Relaxed structures: Ia-3 Lu2O3(110) on Ia-3 Dy2O3(110)

1 cell of Lu2O3(110) on 1 of Dy2O3(110), with [1-1-1] along [1-1-1]; the film is strained by +3.2% and +3.2% in the plane and −2.5% along its normal. The learned potential PET-MAD placed the film on the substrate, for up to three pairs of terminations. DFT then relaxed up to 6 Å on each side of the interface, with the rest of the substrate held and the rest of the film rigid, and the same atoms of each slab alone.

The strained slab of Ia-3 Lu2O3(110) alone (40 Lu and 60 O atoms), relaxed in r2SCAN+rVV10:
100
Lattice="9.1537 0 0 -3.0512 8.6302 0 0 0 30.24" pbc="T T F"
O -0.641 8.549 6.994
O 2.178 6.488 7.065
Lu 4.284 6.727 7.234
O -0.254 2.619 7.266
O 6.435 6.157 7.312
Lu 7.629 4.305 7.411
Lu 1.451 8.584 7.39
O 6.83 0.05 7.599
Lu 1.778 1.885 7.553
O 3.997 2.051 7.59
Lu -1.385 7.373 8.627
O 6.567 3.251 8.814
Lu 7.869 1.406 8.899
O -0.499 5.265 8.912
O 3.99 5.563 8.901
Lu 1.721 5.642 8.993
O 0.869 0.778 9.142
O 2.087 3.468 9.113
Lu 4.33 3.352 9.214
O 0.813 7.745 9.203
O 7.004 0.003 10.456
O 6.787 6.669 10.527
Lu 7.374 4.466 10.588
O 3.776 1.815 10.707
Lu 1.519 2.163 10.788
O -0.721 2.499 10.843
Lu 4.58 6.49 10.805
O 2.367 6.292 11.016
Lu 1.767 8.494 11.002
O 5.24 4.322 11.087
Lu 7.839 0.935 12.317
O 2.199 3.551 12.359
O -0.823 5.159 12.369
O 1.016 0.844 12.477
Lu 4.367 2.941 12.536
Lu -1.71 7.292 12.536
O 0.456 7.713 12.594
O 5.666 1.098 12.71
O 5.135 7.416 12.702
Lu 1.319 5.548 12.754
O 5.392 4.222 13.986
O 8.19 2.176 14.069
Lu 1.331 2.337 14.079
O 2.604 6.625 14.206
Lu 4.584 0.007 14.302
Lu -1.521 4.322 14.3
O 3.506 2.023 14.397
Lu 4.781 6.306 14.521
O -2.078 6.467 14.532
O 0.72 4.422 14.613
Lu 4.795 3.098 15.847
O 0.972 1.228 15.899
O 0.446 7.545 15.891
O 5.657 0.93 16.008
Lu 7.823 1.353 16.066
Lu 1.742 5.703 16.066
O 5.094 7.8 16.122
O 6.936 3.487 16.233
O 3.915 5.092 16.241
Lu -1.73 7.708 16.284
O 0.877 4.31 17.516
Lu 4.353 0.138 17.609
O 3.741 2.354 17.599
O 6.837 6.137 17.734
Lu 1.531 2.163 17.831
Lu 4.579 6.48 17.83
O 2.323 6.822 17.927
O 2.183 0.018 18.145
O -0.677 1.974 18.062
Lu -1.292 4.191 18.052
O 5.301 0.845 19.437
Lu 1.728 5.232 19.396
O 5.259 7.896 19.422
Lu 4.391 2.978 19.589
O 4.075 5.16 19.555
Lu -1.713 7.248 19.609
O 6.564 3.395 19.657
Lu 7.414 1.271 19.799
O 2.068 3.059 19.808
O -0.45 5.41 19.772
O 2.124 6.535 21.085
O -0.628 8.522 21.082
Lu 4.429 6.677 21.181
O -0.46 2.362 21.321
Lu 4.631 0.036 21.463
Lu 7.585 4.392 21.529
O 6.579 6.373 21.475
O 4.057 2.201 21.612
O 6.874 0.141 21.773
Lu 1.735 2.025 21.753
O -0.352 5.411 22.897
Lu -1.139 7.477 22.871
Lu 7.9 1.444 23.011
O 4.042 5.568 22.957
Lu 1.733 5.724 23.02
O 6.519 3.122 23.09
O 2.199 3.541 23.171
Lu 4.362 3.555 23.185
O 0.69 0.619 23.253
O 0.968 7.793 23.327

The interface (40 Dy, 40 Lu and 120 O atoms), relaxed in r2SCAN+rVV10:
200
Lattice="9.1537 0 0 -3.0512 8.6302 0 0 0 50.4" pbc="T T F"
O 5.145 0.819 7.668
Dy 1.732 5.115 7.711
O 5.414 7.994 7.678
O 3.921 5.131 7.75
Dy 4.372 2.923 7.913
O -0.434 5.513 7.876
Dy -1.75 7.255 7.929
O 2.042 3.065 8
Dy 7.298 1.181 8.089
O 6.482 3.267 8.064
Dy 4.388 6.594 9.293
O -0.758 8.537 9.298
O 2.034 6.392 9.424
Dy -1.495 4.277 9.548
O -0.49 2.267 9.582
Dy 1.499 8.612 9.614
O 6.594 6.322 9.701
O 6.784 0.093 9.949
Dy 1.683 2.012 9.9
O 4.015 2.174 9.939
O 4.064 5.603 11.34
Dy -1.329 7.393 11.315
O 6.587 3.245 11.363
O -0.474 5.253 11.446
Dy 7.806 1.363 11.526
Dy 1.725 5.671 11.542
O 2.048 3.466 11.611
O 0.847 0.788 11.701
O 0.833 7.826 11.685
Dy 4.392 3.39 11.764
O 3.904 8.624 13.077
Dy 7.432 4.454 13.156
O -2.324 6.708 13.165
O 3.779 1.839 13.308
Dy 1.526 2.158 13.396
Dy 4.577 6.473 13.396
O -0.727 2.476 13.485
O 2.324 6.237 13.628
Dy 1.722 8.491 13.637
O 5.25 4.321 13.716
Dy 7.825 0.94 15.024
O 2.199 3.51 15.1
O -0.852 5.114 15.11
O 0.997 0.856 15.188
Dy 4.38 2.958 15.265
Dy -1.722 7.273 15.265
O 0.475 7.698 15.341
O 5.628 1.086 15.43
O 5.106 7.374 15.419
Dy 1.329 5.533 15.506
O 5.375 4.233 16.814
O 8.157 2.112 16.902
Dy 1.329 2.297 16.893
O 2.577 6.612 17.045
Dy 4.577 0 17.133
Dy -1.526 4.315 17.133
O 3.526 2.018 17.222
Dy 4.774 6.334 17.374
O -2.054 6.518 17.365
O 0.727 4.397 17.453
O 0.997 1.256 18.847
Dy 4.774 3.097 18.761
O 0.475 7.545 18.837
O 5.628 0.932 18.925
Dy 7.825 1.357 19.002
Dy 1.722 5.672 19.002
O 5.106 7.774 19.078
O 6.955 3.516 19.157
O 3.904 5.12 19.167
Dy -1.722 7.691 19.243
Dy 4.379 0.14 20.631
O 3.781 2.393 20.643
O 0.855 4.312 20.555
O 6.83 6.157 20.783
Dy 1.526 2.16 20.866
Dy 4.577 6.473 20.872
O 2.323 6.789 20.964
O 8.428 1.924 21.1
Dy -1.326 4.177 21.108
O 2.199 0.007 21.194
Dy 1.723 5.256 22.505
O 5.243 0.797 22.593
O 5.253 7.827 22.573
Dy 4.378 2.959 22.743
O 4.047 5.177 22.669
Dy -1.722 7.273 22.742
O 6.577 3.383 22.808
O 2.051 3.055 22.889
O -0.479 5.399 22.901
Dy 7.424 1.22 22.979
O -0.721 8.521 24.31
O 2.048 6.416 24.402
Dy 4.38 6.622 24.371
O -0.487 2.291 24.539
Dy 7.623 4.317 24.598
Dy 1.528 8.629 24.624
O 6.591 6.354 24.718
Dy 1.721 2.003 24.834
O 4.04 2.211 24.845
O 6.841 0.105 24.924
Lu -1.319 7.396 26.194
O 6.536 3.199 26.271
O 4.003 5.526 26.271
Lu 7.834 1.37 26.411
O -0.462 5.253 26.381
Lu 1.711 5.655 26.432
O 2.052 3.479 26.516
O 0.839 0.76 26.597
O 0.822 7.769 26.605
Lu 4.354 3.385 26.653
O 6.779 6.651 27.945
O 3.925 8.605 27.867
Lu 7.386 4.438 27.961
O 3.765 1.805 28.097
Lu 1.515 2.141 28.19
Lu 4.571 6.46 28.189
O -0.727 2.479 28.275
O 2.363 6.274 28.432
Lu 1.753 8.479 28.419
O 5.211 4.32 28.504
Lu 7.84 0.913 29.728
O 2.182 3.519 29.785
O -0.853 5.143 29.787
O 0.989 0.828 29.897
Lu -1.725 7.266 29.949
Lu 4.349 2.918 29.953
O 0.455 7.679 30.015
O 5.646 1.073 30.123
O 5.137 7.387 30.116
Lu 1.298 5.529 30.173
O 5.378 4.201 31.401
O 8.177 2.155 31.483
Lu 1.318 2.316 31.493
O 2.591 6.604 31.62
Lu 7.619 4.301 31.714
Lu 1.52 8.616 31.716
O 3.492 2.002 31.811
Lu 4.768 6.285 31.935
O -2.091 6.446 31.946
O 0.707 4.401 32.027
O 0.959 1.207 33.314
Lu 4.781 3.077 33.261
O 0.433 7.524 33.305
O 5.643 0.909 33.422
Lu 7.809 1.332 33.48
Lu 1.729 5.682 33.48
O 5.081 7.779 33.536
O 6.923 3.466 33.647
O 3.901 5.071 33.655
Lu -1.743 7.687 33.698
O 0.864 4.289 34.931
Lu 4.339 0.117 35.023
O 3.728 2.333 35.013
O 6.823 6.116 35.148
Lu 1.518 2.142 35.245
Lu 4.566 6.46 35.245
O 2.309 6.801 35.341
O -0.69 1.953 35.477
Lu -1.306 4.17 35.467
O -0.882 8.627 35.559
O 5.266 0.823 36.844
Lu 1.724 5.229 36.792
O 5.237 7.846 36.833
Lu 4.379 2.956 37.01
O 4.054 5.138 36.952
Lu -1.749 7.235 37.01
O 6.546 3.377 37.068
Lu 7.408 1.212 37.228
O 2.071 3.08 37.177
O -0.449 5.392 37.185
O -0.741 8.521 38.461
O 2.067 6.453 38.551
Lu 4.353 6.632 38.574
O -0.46 2.292 38.71
Lu 7.617 4.289 38.788
Lu 1.522 8.618 38.766
O 6.536 6.302 38.865
Lu 1.73 1.95 38.979
O 4.021 2.14 39.044
O 6.813 0.109 39.123
O 6.527 3.206 40.446
O 3.981 5.477 40.383
Lu -1.356 7.336 40.379
O -0.486 5.243 40.468
Lu 1.679 5.626 40.604
Lu 7.833 1.389 40.712
O 2.058 3.411 40.685
O 0.835 7.761 40.684
O 0.856 0.768 40.766
Lu 4.352 3.273 40.993
O 6.714 6.594 42.035
O 3.862 8.589 42.018
Lu 7.278 4.437 42.067
Lu 1.5 2.115 42.201
Lu 4.539 6.37 42.221
O 3.639 1.613 42.337
O -0.512 2.759 42.372
Lu 1.833 8.416 42.371
O 2.303 6.332 42.546
O 5.22 4.369 42.632

The strained slab of Ia-3 Lu2O3(110) alone (40 Lu and 60 O atoms), relaxed in r2SCAN+rVV10:
100
Lattice="9.1537 0 0 -3.0512 8.6302 0 0 0 30.24" pbc="T T F"
O 3.933 5.628 6.989
O 6.438 2.99 7.081
Lu -1.164 7.421 7.131
O -0.46 5.386 7.154
O 0.768 0.68 7.254
Lu 7.873 1.439 7.295
Lu 1.756 5.663 7.296
Lu 4.351 3.544 7.442
O 2.146 3.61 7.418
O 0.833 7.769 7.351
O 6.99 0.026 8.509
Lu 7.411 4.445 8.555
O -2.351 6.671 8.671
O 3.792 1.832 8.806
Lu 1.594 2.127 8.779
Lu 4.574 6.509 8.834
O -0.688 2.48 8.964
Lu 1.758 8.534 9.103
O 5.169 4.388 9.19
O 2.393 6.324 9.2
Lu 7.87 0.911 10.469
O 2.183 3.51 10.494
O -0.867 5.119 10.462
O 0.988 0.825 10.6
Lu 4.334 2.931 10.662
Lu -1.72 7.269 10.675
O 0.447 7.694 10.704
O 5.664 1.081 10.829
O 5.129 7.411 10.816
Lu 1.29 5.515 10.875
O 5.378 4.201 12.095
O 8.177 2.155 12.177
Lu 1.318 2.316 12.188
O 2.591 6.604 12.314
Lu 7.619 4.301 12.409
Lu 1.52 8.616 12.41
O 3.492 2.002 12.505
Lu 4.768 6.285 12.63
O -2.091 6.446 12.641
O 0.707 4.401 12.722
O 0.959 1.207 14.008
Lu 4.781 3.077 13.956
O 0.433 7.524 14
O 5.643 0.909 14.117
Lu 7.809 1.332 14.175
Lu 1.729 5.682 14.175
O 5.081 7.779 14.231
O 6.923 3.466 14.342
O 3.901 5.071 14.349
Lu -1.743 7.687 14.392
O 0.864 4.289 15.625
Lu 4.339 0.117 15.718
O 3.728 2.333 15.707
O 6.823 6.116 15.843
Lu 1.518 2.142 15.94
Lu 4.566 6.46 15.939
O 2.309 6.801 16.036
O -0.69 1.953 16.171
Lu -1.306 4.17 16.161
O -0.882 8.627 16.253
O 5.266 0.823 17.538
Lu 1.724 5.229 17.486
O 5.237 7.846 17.528
O 4.054 5.138 17.646
Lu 4.379 2.956 17.705
Lu -1.749 7.235 17.705
O 6.546 3.377 17.763
Lu 7.408 1.212 17.923
O 2.071 3.08 17.871
O -0.449 5.392 17.879
O 2.067 6.453 19.245
O -0.741 8.521 19.155
Lu 4.353 6.632 19.269
O -0.46 2.292 19.404
Lu 7.617 4.289 19.483
Lu 1.522 8.618 19.46
O 6.536 6.302 19.56
Lu 1.73 1.95 19.674
O 4.021 2.14 19.738
O 6.813 0.109 19.817
O 6.527 3.206 21.14
O 3.981 5.477 21.077
Lu -1.356 7.336 21.074
O -0.486 5.243 21.162
Lu 1.679 5.626 21.299
Lu 7.833 1.389 21.406
O 2.058 3.411 21.379
O 0.835 7.761 21.378
O 0.856 0.768 21.461
Lu 4.352 3.273 21.687
O 6.714 6.594 22.73
O 3.862 8.589 22.713
Lu 7.278 4.437 22.762
Lu 1.5 2.115 22.896
Lu 4.539 6.37 22.916
O 3.639 1.613 23.032
O -0.512 2.759 23.066
Lu 1.833 8.416 23.066
O 2.303 6.332 23.241
O 5.22 4.369 23.327

The interface (40 Dy, 40 Lu and 120 O atoms), relaxed in r2SCAN+rVV10:
200
Lattice="9.1537 0 0 -3.0512 8.6302 0 0 0 48" pbc="T T F"
O 5.145 0.819 6.538
O 5.414 7.994 6.549
Dy 1.732 5.115 6.581
O 3.921 5.131 6.621
O -0.434 5.513 6.746
Dy 4.372 2.923 6.783
Dy -1.75 7.255 6.8
O 2.042 3.065 6.87
O 6.482 3.267 6.934
Dy 7.298 1.181 6.96
Dy 4.388 6.594 8.164
O -0.758 8.537 8.168
O 2.034 6.392 8.294
Dy -1.495 4.277 8.418
O -0.49 2.267 8.453
Dy 1.499 8.612 8.485
O 6.594 6.322 8.572
O 6.784 0.093 8.819
Dy 1.683 2.012 8.771
O 4.015 2.174 8.81
O 6.587 3.245 10.233
O 4.064 5.603 10.21
Dy -1.329 7.393 10.185
O -0.474 5.253 10.317
Dy 7.806 1.363 10.396
Dy 1.725 5.671 10.412
O 2.048 3.466 10.482
O 0.847 0.788 10.572
Dy 4.392 3.39 10.634
O 0.833 7.826 10.556
O 3.904 8.624 11.947
Dy 7.432 4.454 12.026
O -2.324 6.708 12.036
O 3.779 1.839 12.178
Dy 1.526 2.158 12.267
Dy 4.577 6.473 12.267
O -0.727 2.476 12.355
O 2.324 6.237 12.498
Dy 1.722 8.491 12.508
O 5.25 4.321 12.587
Dy 7.825 0.94 13.895
O 2.199 3.51 13.97
O -0.852 5.114 13.981
O 0.997 0.856 14.059
Dy 4.38 2.958 14.135
Dy -1.722 7.273 14.135
O 0.475 7.698 14.212
O 5.628 1.086 14.301
O 5.106 7.374 14.29
Dy 1.329 5.533 14.376
O 5.375 4.233 15.684
O 8.157 2.112 15.773
Dy 1.329 2.297 15.763
O 2.577 6.612 15.915
Dy 4.577 0 16.004
Dy -1.526 4.315 16.004
O 3.526 2.018 16.092
Dy 4.774 6.334 16.245
O -2.054 6.518 16.235
O 0.727 4.397 16.324
Dy 4.774 3.097 17.632
O 0.997 1.256 17.718
O 0.475 7.545 17.707
O 5.628 0.932 17.796
Dy 7.825 1.357 17.872
Dy 1.722 5.672 17.872
O 5.106 7.774 17.949
O 6.955 3.516 18.027
O 3.904 5.12 18.038
Dy -1.722 7.691 18.113
O 0.857 4.319 19.422
Dy 4.376 0.136 19.509
O 3.758 2.376 19.482
Dy 1.511 2.165 19.738
O 6.841 6.166 19.664
Dy 4.587 6.484 19.745
O 2.324 6.795 19.831
O 8.423 1.918 19.955
Dy -1.33 4.18 19.971
O 2.199 0.013 20.118
Dy 1.707 5.266 21.369
O 5.288 7.797 21.445
O 5.246 0.788 21.482
Dy 4.367 2.979 21.546
O 4.009 5.184 21.517
O 6.568 3.39 21.65
O -0.474 5.41 21.747
Dy -1.699 7.258 21.661
Dy 7.448 1.196 21.834
O 1.988 3.062 21.759
O -0.505 2.285 23.335
Dy 4.387 6.534 23.253
Dy -1.492 4.292 23.435
O 1.997 6.381 23.378
O -0.644 8.377 23.402
Dy 4.664 0.088 23.538
O 3.943 2.235 23.519
O 6.556 6.295 23.602
Dy 1.639 1.848 23.664
O 3.853 8.614 23.711
O 6.625 3.23 25.052
Lu 1.763 5.18 25.149
O 4.01 5.247 25.095
Lu -1.539 7.369 25.206
O 0.458 0.603 25.318
O -0.427 5.279 25.267
Lu 7.487 1.188 25.386
Lu 4.525 3.069 25.395
O 2.131 3.062 25.471
O 5.117 0.959 25.59
Lu 7.412 4.322 26.821
O -0.403 8.456 26.835
O 2.112 6.213 26.898
Lu 1.295 1.674 27.028
O 6.614 6.449 26.95
Lu 4.433 6.1 27.064
O 4.079 8.275 27.099
O 8.314 2.331 27.177
O 5.268 3.98 27.279
Lu 1.791 8.369 27.294
O 2.197 3.117 28.463
O -0.66 5.074 28.568
Lu -1.257 7.278 28.559
O 5.404 1.303 28.741
Lu 7.644 0.957 28.783
Lu 1.545 5.263 28.826
O 0.749 0.616 28.887
Lu 4.36 3.257 29.058
O 3.741 5.472 29.057
O 0.901 7.404 29.133
Lu 1.343 2.188 30.352
O -2.199 6.594 30.403
O 3.932 8.201 30.393
O 8.166 2.278 30.512
Lu 4.816 0.181 30.57
O 5.675 4.039 30.628
Lu -1.313 4.461 30.57
O 3.516 2.025 30.745
O 0.996 4.336 30.736
Lu 4.812 6.205 30.788
O 0.74 7.53 32.021
Lu 7.851 0.785 32.113
O 0.992 0.946 32.103
O 3.527 5.127 32.24
Lu 4.598 3.115 32.336
Lu -1.501 7.431 32.334
O 5.677 1.099 32.431
O -0.945 5.286 32.566
Lu 1.35 5.446 32.555
O 5.411 7.331 32.647
Lu 4.388 0.025 33.881
O 8.21 1.895 33.934
O 5.685 4.207 33.925
O 3.526 2.192 34.042
Lu 1.36 1.769 34.1
Lu 4.389 6.05 34.1
O 1.037 3.952 34.157
Lu -1.292 4.045 34.318
O 2.217 6.661 34.275
O -0.805 8.266 34.267
O 5.441 0.768 35.633
Lu 4.83 2.984 35.643
O 5.254 7.442 35.551
O -0.705 5.615 35.768
Lu 7.651 0.959 35.865
Lu 1.552 5.272 35.865
O 3.809 4.93 35.961
O 0.706 1.148 36.097
Lu -1.73 7.561 36.087
O 7 3.104 36.179
Lu 4.403 6.521 37.431
O 3.881 2.277 37.471
O 0.873 3.857 37.456
Lu 4.792 0.144 37.623
Lu -1.31 4.504 37.643
O 2.056 6.592 37.589
O -0.432 8.357 37.692
O 7.114 0.063 37.843
Lu 1.768 1.851 37.834
O 6.581 6.342 37.806
O 6.759 3.231 39.116
O 4.007 5.218 39.119
Lu 1.702 5.075 39.215
O 0.489 0.76 39.355
Lu 4.551 3.086 39.498
O -0.448 5.379 39.51
O 5.125 0.921 39.647
Lu -1.454 7.361 39.563
Lu 7.448 1.097 39.787
O 2.309 2.981 39.807
Lu 7.27 4.275 40.905
O 6.483 6.341 40.931
Lu 1.282 1.678 41.045
O 2.089 6.184 40.991
O 2.663 0 41.124
Lu 4.398 6.029 41.054
Lu 1.769 8.197 41.219
O 3.932 8.211 41.205
O -0.662 2.503 41.287
O 5.163 3.96 41.361
